Relaxed surfaces of B8O15H6 (Aem2)

Miller indices refer to the conventional cell with roughly a = 4.6 Å, b = 41.9 Å, c = 4.1 Å. A slab's termination, or an adsorbate's site, needn't be the most stable one. Unless it was free, the lattice is the bulk crystal's, which may come from another functional.

A (100) slab (48 B, 36 H and 90 O atoms), relaxed in r2SCAN+rVV10:
174
Lattice="4.1281 0 0 -2.064 20.9633 0 0 0 25.7687" pbc="T T F"
H 1.456 5.962 6.388
H 1.456 15.001 6.388
H 3.519 5.575 6.453
O 2.159 6.635 6.533
O 2.159 14.328 6.533
H -0.609 15.388 6.453
O 0.095 4.901 6.598
O 0.364 8.186 6.649
O 0.364 12.777 6.649
O 0.095 16.062 6.598
O 2.417 3.37 6.666
O -1.711 17.593 6.666
O 1.948 1.052 6.93
B 3.686 3.705 6.923
B 1.63 7.825 6.893
B 1.63 13.138 6.893
B -0.442 17.258 6.923
O 1.948 19.911 6.93
H 1.203 0.44 7.048
H 1.203 20.523 7.048
O -0.084 10.482 7.09
B 1.779 2.344 7.409
B 1.779 18.619 7.409
B -0.249 9.167 7.487
B -0.249 11.797 7.487
O 0.329 2.731 7.661
O 2.409 8.754 7.68
O 2.409 12.209 7.68
O 0.329 18.232 7.661
O 2.387 2.474 8.906
O 0.341 8.93 8.928
O 0.341 12.034 8.928
O -1.741 18.489 8.906
B 3.824 2.196 8.992
B 1.788 9.204 9.023
B 1.788 11.76 9.023
B -0.304 18.768 8.992
O 0.024 0.875 9.239
O 0.024 20.089 9.239
H 3.39 0.254 9.255
H -0.738 20.71 9.255
O 2.05 4.785 9.38
H 1.304 5.418 9.435
H 3.374 5.978 9.425
O -0.005 6.609 9.367
O 2.149 10.482 9.361
O -0.005 14.355 9.367
H -0.754 14.985 9.425
H 1.304 15.545 9.435
O 2.05 16.178 9.38
B 1.784 3.487 9.823
B -0.272 7.901 9.826
B -0.272 13.063 9.826
B 1.784 17.477 9.823
O 0.336 3.158 9.991
O 2.405 8.209 9.99
O 2.405 12.755 9.99
O 0.336 17.805 9.991
O 2.397 3.195 11.196
O 0.34 8.186 11.196
O 0.34 12.777 11.196
O -1.731 17.768 11.196
B -0.286 3.505 11.333
B 1.787 7.865 11.335
B 1.787 13.098 11.335
B -0.286 17.458 11.333
H 1.291 0.256 11.708
O 2.052 0.878 11.696
O -0.007 4.806 11.73
H 3.354 5.42 11.736
H 1.289 5.949 11.729
O 2.056 6.564 11.732
O 0.032 10.482 11.727
O 2.056 14.399 11.732
H 1.289 15.014 11.729
H -0.774 15.544 11.736
O -0.007 16.158 11.73
O 2.052 20.085 11.696
H 1.291 20.708 11.708
B 1.78 2.169 12.128
B -0.262 9.2 12.145
B -0.262 11.763 12.145
B 1.78 18.794 12.128
O 0.335 2.489 12.284
O 2.415 8.871 12.281
O 2.415 12.092 12.281
O 0.335 18.474 12.284
O 2.399 2.489 13.485
O 0.351 8.871 13.487
O 0.351 12.092 13.487
O -1.729 18.474 13.485
B 3.844 2.169 13.641
B 1.802 9.2 13.623
B 1.802 11.763 13.623
B -0.284 18.794 13.641
O 2.057 4.806 14.039
H 1.29 5.42 14.033
H 3.353 5.949 14.04
O -0.008 6.564 14.037
O 2.096 10.482 14.042
O -0.008 14.399 14.037
H -0.775 15.014 14.04
H 1.29 15.544 14.033
O 2.057 16.158 14.039
H 3.355 0.256 14.06
O -0.012 0.878 14.072
O -0.012 20.085 14.072
H -0.773 20.708 14.06
B 1.778 3.505 14.435
B -0.277 7.865 14.434
B -0.277 13.098 14.434
B 1.778 17.458 14.435
O 0.333 3.195 14.573
O 2.404 8.186 14.573
O 2.404 12.777 14.573
O 0.333 17.768 14.573
O 2.4 3.158 15.778
O 0.341 8.209 15.779
O 0.341 12.755 15.779
O -1.728 17.805 15.778
B -0.28 3.487 15.945
B 1.792 7.901 15.943
B 1.792 13.063 15.943
B -0.28 17.477 15.945
H 3.368 5.418 16.334
H 1.31 5.978 16.344
H 1.31 14.985 16.344
H -0.76 15.545 16.334
O -0.014 4.785 16.389
O 2.059 6.609 16.402
O 0.085 10.482 16.407
O 2.059 14.355 16.402
O -0.014 16.178 16.389
H 1.326 0.254 16.514
O 2.088 0.875 16.53
O 2.088 20.089 16.53
H 1.326 20.71 16.514
B -0.276 9.204 16.746
B -0.276 11.76 16.746
B 1.76 2.196 16.776
O 2.405 8.93 16.841
O 2.405 12.034 16.841
B 1.76 18.768 16.776
O 0.323 2.474 16.862
O 0.323 18.489 16.862
O 2.393 2.731 18.108
O 0.345 8.754 18.088
O 0.345 12.209 18.088
O -1.735 18.232 18.108
B 1.815 9.167 18.282
B 1.815 11.797 18.282
B 3.843 2.344 18.359
B -0.285 18.619 18.359
H 3.267 0.44 18.72
O 1.98 10.482 18.679
H -0.861 20.523 18.72
O 4.012 1.052 18.839
B 1.622 3.705 18.846
B 1.622 17.258 18.846
O -0.116 19.911 18.839
B -0.434 7.825 18.875
B -0.434 13.138 18.875
O 0.353 3.37 19.102
O 2.428 8.186 19.119
O 2.428 12.777 19.119
O 0.353 17.593 19.102
O 2.159 4.901 19.17
O 0.095 6.635 19.235
O 0.095 14.328 19.235
O 2.159 16.062 19.17
H 1.455 5.575 19.315
H 1.455 15.388 19.315
H 3.52 5.962 19.381
H -0.608 15.001 19.381

A (100) slab (48 B, 36 H and 90 O atoms), relaxed in r2SCAN+rVV10:
174
Lattice="4.1281 0 0 -2.064 20.9633 0 0 0 25.7672" pbc="T T F"
H 3.542 0.168 6.437
H -0.586 20.796 6.437
O 0.115 0.847 6.578
O 0.378 8.943 6.635
O 2.209 10.482 6.648
O 0.378 12.021 6.635
O 0.115 20.116 6.578
O 2.428 2.364 6.672
O -1.7 18.6 6.672
B 3.7 2.034 6.92
B 1.633 9.283 6.905
B 1.633 11.68 6.905
B -0.428 18.929 6.92
O 1.966 4.681 6.974
O -0.091 6.641 7.003
O -0.091 14.322 7.003
O 1.966 16.283 6.974
H 1.212 5.29 7.07
H 3.277 6.037 7.091
H -0.851 14.926 7.091
H 1.212 15.673 7.07
B 1.792 3.381 7.432
B -0.266 7.951 7.427
B -0.266 13.013 7.427
B 1.792 17.583 7.432
O 0.339 3.001 7.671
O 2.408 8.324 7.661
O 2.408 12.639 7.661
O 0.339 17.963 7.671
O 2.395 3.223 8.92
O 0.341 8.168 8.91
O 0.341 12.795 8.91
O -1.733 17.741 8.92
B -0.296 3.503 9.016
B 1.777 7.862 9.019
B 1.777 13.102 9.019
B -0.296 17.46 9.016
O 0.027 4.816 9.301
H 3.391 5.435 9.317
H 1.323 5.927 9.318
O 2.085 6.55 9.322
O 2.085 14.413 9.322
H 1.323 15.036 9.318
H -0.737 15.528 9.317
O 0.027 16.147 9.301
H 1.308 0.275 9.432
O 2.057 0.906 9.379
O 0.027 10.482 9.403
O 2.057 20.058 9.379
H 1.308 20.688 9.432
B 1.792 2.202 9.828
B -0.249 9.185 9.836
B -0.249 11.778 9.836
B 1.792 18.762 9.828
O 0.342 2.522 9.993
O 2.423 8.85 9.983
O 2.423 12.114 9.983
O 0.342 18.442 9.993
O 2.404 2.489 11.2
O 0.358 8.886 11.194
O 0.358 12.077 11.194
O -1.724 18.474 11.2
B 3.85 2.178 11.337
B 1.811 9.2 11.321
B 1.811 11.763 11.321
B -0.278 18.786 11.337
H 3.363 0.262 11.737
O 0.001 0.879 11.737
O 2.061 4.808 11.703
H 1.301 5.43 11.714
H 3.363 5.956 11.725
O -0.002 6.576 11.71
O 2.117 10.482 11.724
O -0.002 14.388 11.71
H -0.765 15.007 11.725
H 1.301 15.533 11.714
O 2.061 16.156 11.703
O 0.001 20.084 11.737
H -0.765 20.701 11.737
B 1.787 3.517 12.13
B -0.267 7.871 12.13
B -0.267 13.092 12.13
B 1.787 17.446 12.13
O 0.343 3.196 12.282
O 2.416 8.195 12.282
O 2.416 12.768 12.282
O 0.343 17.767 12.282
O 2.407 3.196 13.485
O 0.352 8.195 13.485
O 0.352 12.768 13.485
O -1.721 17.767 13.485
B -0.277 3.517 13.637
B 1.797 7.871 13.637
B 1.797 13.092 13.637
B -0.277 17.446 13.637
H 1.299 0.262 14.03
O 2.065 0.879 14.03
H 1.299 5.956 14.042
O 0.053 10.482 14.043
H 1.299 15.007 14.042
O 2.065 20.084 14.03
H 1.299 20.701 14.03
O -0.003 4.808 14.065
H 3.365 5.43 14.053
O 2.062 6.576 14.057
O 2.062 14.388 14.057
H -0.763 15.533 14.053
O -0.003 16.156 14.065
B 1.786 2.178 14.43
B -0.253 9.2 14.446
B -0.253 11.763 14.446
B 1.786 18.786 14.43
O 0.34 2.489 14.568
O 2.422 8.886 14.574
O 2.422 12.077 14.574
O 0.34 18.474 14.568
O 2.406 2.522 15.775
O 0.359 8.85 15.785
O 0.359 12.114 15.785
O -1.722 18.442 15.775
B 3.856 2.202 15.939
B 1.815 9.185 15.931
B 1.815 11.778 15.931
B -0.272 18.762 15.939
H 3.372 0.275 16.335
H -0.756 20.688 16.335
O -0.007 0.906 16.388
H 3.387 5.927 16.45
O 0.021 6.55 16.445
O 2.091 10.482 16.365
O 0.021 14.413 16.445
H -0.741 15.036 16.45
O -0.007 20.058 16.388
O 2.091 4.816 16.467
H 1.327 5.435 16.451
H 1.327 15.528 16.451
O 2.091 16.147 16.467
B -0.287 7.862 16.749
B -0.287 13.102 16.749
O 0.331 3.223 16.847
B 1.768 3.503 16.751
B 1.768 17.46 16.751
O 0.331 17.741 16.847
O 2.405 8.168 16.858
O 2.405 12.795 16.858
O 2.403 3.001 18.096
O 0.344 8.324 18.106
O 0.344 12.639 18.106
O -1.726 17.963 18.096
B -0.272 3.381 18.335
B 1.798 7.951 18.34
B 1.798 13.013 18.34
B -0.272 17.583 18.335
H 3.276 5.29 18.697
H 1.213 6.037 18.677
H 1.213 14.926 18.677
H -0.852 15.673 18.697
B 1.636 2.034 18.848
O -0.098 4.681 18.793
O 1.973 6.641 18.764
O 1.973 14.322 18.764
O -0.098 16.283 18.793
B 1.636 18.929 18.848
B -0.431 9.283 18.862
B -0.431 11.68 18.862
O 0.364 2.364 19.095
O 2.442 8.943 19.132
O 0.145 10.482 19.12
O 2.442 12.021 19.132
O 0.364 18.6 19.095
O 2.179 0.847 19.189
O -1.949 20.116 19.189
H 1.478 0.168 19.331
H 1.478 20.796 19.331

A (140) slab (48 B, 36 H and 90 O atoms), relaxed in r2SCAN+rVV10:
174
Lattice="4.1281 0 0 -2.064 22.8911 0 0 0 27.7084" pbc="T T F"
H -0.448 21.927 5.367
H 1.572 15.599 5.512
O 0.211 21.686 6.026
O 2.234 15.405 6.184
O -1.672 20.624 6.975
B -0.387 20.974 7.001
O 0.345 14.439 7.222
B 1.635 14.774 7.214
B 1.815 20.091 8.111
O 0.367 20.555 8.154
O 1.983 18.721 8.276
B -0.271 13.987 8.413
O 2.394 14.457 8.396
O 1.921 6.28 8.645
H 1.27 6.986 8.619
O -0.116 12.629 8.634
H 1.227 18.209 8.632
O 0.018 0.225 8.719
H 3.579 1 8.701
H -0.814 17.687 8.749
O -0.049 17.118 8.989
O 0.32 10.385 9.267
O -1.717 20.895 9.375
O 2.389 4.143 9.501
B -0.288 11.641 9.574
O 0.317 14.837 9.589
B -0.28 20.693 9.578
B 1.753 5.389 9.68
B 1.582 10.193 9.674
B 1.808 22.205 9.725
B 1.763 14.644 9.794
B 3.655 3.982 9.899
O 2.367 11.375 9.917
O 2.09 8.982 9.971
B -0.299 16.152 9.958
O 0.306 5.172 10.101
O 0.361 21.982 10.052
O 0.04 2.775 10.189
H 1.351 8.351 10.199
O 2.377 15.951 10.24
H 3.419 2.148 10.429
H -0.705 8.12 10.382
O 0.024 19.627 10.399
H 1.378 1.934 10.563
O 0.046 7.525 10.622
O 2.125 13.653 10.671
H -0.752 19.08 10.672
O 2.128 1.346 10.818
B 1.758 12.363 10.929
H 1.3 18.731 10.871
B -0.312 6.25 11.032
O 0.309 12.08 10.966
B 1.803 0.013 11.072
O 2.376 5.99 11.086
O -1.713 22.604 11.093
O 2.057 18.164 11.158
O 0.318 16.476 11.325
B 1.769 16.82 11.324
B -0.294 11.526 12.212
O 2.381 11.875 12.227
B 1.777 5.456 12.346
O -0.027 10.16 12.327
O 0.334 5.843 12.363
B 1.788 22.084 12.381
O 0.346 22.446 12.394
O 2.035 4.088 12.466
O 2.051 20.735 12.537
H -0.782 9.6 12.613
B -0.281 15.965 12.62
O 2.392 16.302 12.608
H 1.284 3.514 12.73
H 1.276 9.164 12.814
O 0.018 14.631 12.803
H 1.286 20.167 12.793
H 3.348 2.984 12.91
O 2.035 8.571 13.021
H -0.782 19.723 12.959
O -0.013 2.405 13.104
O -0.013 19.167 13.218
O 0.318 12.347 13.341
O 0.342 0.058 13.476
O 2.398 6.264 13.491
B 1.77 12.127 13.59
B -0.286 6.035 13.737
O 0.331 16.84 13.688
B -0.28 13.676 13.752
B -0.283 22.706 13.761
B 1.781 7.571 13.948
B 3.842 1.351 13.971
O 2.395 13.438 14.02
B 1.784 16.602 13.957
B -0.294 18.15 14.119
O 2.398 1.122 14.218
O 0.342 7.329 14.232
O 2.382 17.931 14.367
O 2.051 11.11 14.49
O -0.013 4.982 14.605
H 1.282 10.555 14.75
O -0.029 21.706 14.688
H 3.348 4.403 14.798
H -0.778 10.11 14.916
O 2.082 15.646 14.906
H -0.788 21.113 14.894
H 1.284 3.872 14.979
O 0.328 13.976 15.1
B 1.783 14.312 15.089
H 1.282 20.678 15.095
O 2.035 3.298 15.243
O -0.013 9.543 15.171
O 0.334 1.544 15.345
O 2.41 7.832 15.315
B -0.276 8.193 15.328
B 1.777 1.93 15.363
O 2.037 20.117 15.382
O 0.317 18.402 15.481
B 1.77 18.751 15.497
B -0.295 13.458 16.384
O 2.382 13.802 16.383
O 2.376 1.397 16.623
B 1.803 7.374 16.637
O 0.351 7.673 16.615
O -0.007 12.114 16.55
B 3.816 1.137 16.677
O 2.373 18.198 16.742
H -0.764 11.547 16.837
B -0.306 17.915 16.779
O 2.128 6.04 16.89
H 1.312 11.198 17.036
O 0.061 16.625 17.037
H 1.378 5.453 17.145
O -2.018 22.753 17.087
H 3.419 5.238 17.279
O 2.088 10.651 17.309
H 1.359 22.157 17.326
O 0.04 4.611 17.519
O 0.313 14.326 17.468
H -0.713 21.926 17.51
O 0.306 2.214 17.608
O 2.425 8.295 17.656
B 1.765 14.125 17.75
O 0.026 21.295 17.738
B 3.655 3.405 17.809
O 0.303 18.903 17.791
B -0.301 15.633 17.914
B 1.753 1.997 18.029
B -0.256 8.072 17.984
B -0.482 20.085 18.034
B 1.784 9.585 18.131
O 2.381 15.44 18.119
B 1.776 18.637 18.135
O 2.389 3.243 18.207
O 0.347 9.382 18.334
O -1.744 19.892 18.441
O 2.015 13.16 18.719
H -0.549 6.387 19.007
O 0.018 7.161 18.99
H 1.25 12.59 18.96
H 1.27 0.401 19.09
O 1.921 1.106 19.063
H -0.837 12.069 19.077
O 1.948 17.648 19.074
O 0.33 15.82 19.312
B 1.793 16.29 19.296
O -0.081 11.556 19.433
O 2.431 9.722 19.554
B -0.249 10.186 19.597
B -0.429 15.503 20.494
O 2.409 15.839 20.486
B 1.677 9.304 20.707
O 0.392 9.654 20.733
O 0.17 14.873 21.525
O 2.275 8.591 21.683
H -0.492 14.678 22.196
H 1.616 8.35 22.341

A (010) slab (16 B, 12 H and 30 O atoms), relaxed in r2SCAN+rVV10 with the first 34 atoms held:
58
Lattice="4.1281 0 0 0 4.5974 0 0 0 33.6225" pbc="T T F"
O 0.036 1.153 11.121
O 2.1 3.444 11.121
B 3.871 0.739 12.402
B 1.807 3.858 12.402
O 2.422 0.603 12.733
O 0.358 3.994 12.733
O 0.349 1.697 13.405
O 2.413 2.9 13.405
B 1.791 1.548 13.737
B 3.855 3.049 13.737
O 2.052 1.141 15.035
O 4.116 3.456 15.035
H 1.288 1.158 15.653
H 3.352 3.439 15.653
H 3.352 1.148 16.173
H 1.288 3.45 16.173
O 4.117 1.136 16.791
O 2.053 3.462 16.791
B 3.849 1.546 18.086
B 1.785 3.051 18.086
O 2.408 1.696 18.416
O 0.344 2.901 18.416
O 0.344 0.602 19.101
O 2.408 3.995 19.101
B 1.785 0.752 19.43
B 3.849 3.845 19.43
O 2.053 1.163 20.725
O 4.117 3.434 20.725
H 1.289 1.149 21.344
H 3.353 3.449 21.344
H 3.353 1.149 21.862
H 1.289 3.449 21.862
O 4.117 1.163 22.481
O 2.053 3.434 22.481
H 1.302 0.619 6.849
H 3.366 3.978 6.849
O 2.044 1.136 7.192
O 4.108 3.462 7.192
B 1.788 1.555 8.494
B 3.852 3.043 8.494
O 0.342 1.702 8.824
O 2.406 2.895 8.824
O 2.412 0.603 9.521
O 0.348 3.994 9.521
B 3.862 0.738 9.844
B 1.798 3.859 9.844
B 3.84 0.75 23.772
B 1.776 3.847 23.772
O 2.398 0.602 24.092
O 0.334 3.995 24.092
O 0.337 1.702 24.806
O 2.401 2.895 24.806
B 1.783 1.553 25.132
B 3.847 3.045 25.132
O 2.044 1.124 26.429
O 4.108 3.474 26.429
H 1.315 0.58 26.759
H 3.379 4.017 26.759
